Relaxed surfaces of KBiO2 (C2/c)

Miller indices refer to the conventional cell with roughly a = 7.8 Å, b = 7.9 Å, c = 6.0 Å, beta = 124.8°. A slab's termination, or an adsorbate's site, needn't be the most stable one. Unless it was free, the lattice is the bulk crystal's, which may come from another functional.

A (010) slab (10 Bi, 10 K and 20 O atoms), relaxed in r2SCAN with the first 16 atoms held:
40
Lattice="5.9669 0 0 -1.4651 6.4371 0 0 0 33.563" pbc="T T F"
O 5.49 1.223 13.315
O 1.995 5.215 13.315
Bi 1.492 0 13.637
K 3.743 3.219 13.838
K 4.475 0 15.743
Bi 0.759 3.219 15.945
O 2.728 1.996 16.267
O 4.757 4.441 16.267
O -0.256 1.996 17.296
O 1.774 4.441 17.296
Bi 3.743 3.219 17.618
K 1.492 0 17.82
K 0.759 3.219 19.725
Bi 4.475 0 19.926
O 2.506 1.223 20.248
O -0.988 5.215 20.248
K 4.475 0 7.847
Bi 0.759 3.219 7.939
O 2.682 1.963 8.335
O 4.804 4.474 8.335
O -0.268 1.977 9.263
O 1.786 4.46 9.263
Bi 3.743 3.219 9.615
K 1.492 0 9.868
K 0.759 3.219 11.731
Bi 4.475 0 11.966
O 2.506 1.224 12.288
O -0.988 5.213 12.288
O 5.49 1.224 21.275
O 1.995 5.213 21.275
Bi 1.492 0 21.597
K 3.743 3.219 21.832
K 4.475 0 23.695
Bi 0.759 3.219 23.948
O 2.715 1.977 24.3
O 4.77 4.46 24.3
O -0.302 1.963 25.228
O 1.82 4.474 25.228
Bi 3.743 3.219 25.624
K 1.492 0 25.716
